Relaxed crystal structures

ThRh2Ge2 (P4/nmm), relaxed in r2SCAN:
{"group": "P4/nmm", "origin": 2, "cell": {"a": 4.25, "c": 10.075}, "sites": [["Th", "2c", 0.25, 0.25, 0.745], ["Rh", "2a", 0.75, 0.25, 0], ["Rh", "2c", 0.25, 0.25, 0.3738], ["Ge", "2b", 0.75, 0.25, 0.5], ["Ge", "2c", 0.25, 0.25, 0.1312]]}

ThRe2Ge2 (I4/mmm), relaxed in r2SCAN:
{"group": "I4/mmm", "cell": {"a": 4.228, "c": 10.467}, "sites": [["Th", "2a", 0, 0, 0], ["Re", "4d", 0, 0.5, 0.25], ["Ge", "4e", 0, 0, 0.3765]]}

ThCo2Ge2 (P4/nmm), relaxed in r2SCAN:
{"group": "P4/nmm", "origin": 2, "cell": {"a": 4.151, "c": 9.54}, "sites": [["Th", "2c", 0.25, 0.25, 0.7512], ["Co", "2a", 0.75, 0.25, 0], ["Co", "2c", 0.25, 0.25, 0.3759], ["Ge", "2b", 0.75, 0.25, 0.5], ["Ge", "2c", 0.25, 0.25, 0.1276]]}

ThPd2Ge2 (P4/nmm), relaxed in r2SCAN:
{"group": "P4/nmm", "origin": 2, "cell": {"a": 4.337, "c": 10.084}, "sites": [["Th", "2c", 0.25, 0.25, 0.7534], ["Pd", "2a", 0.75, 0.25, 0], ["Pd", "2c", 0.25, 0.25, 0.3761], ["Ge", "2b", 0.75, 0.25, 0.5], ["Ge", "2c", 0.25, 0.25, 0.1326]]}
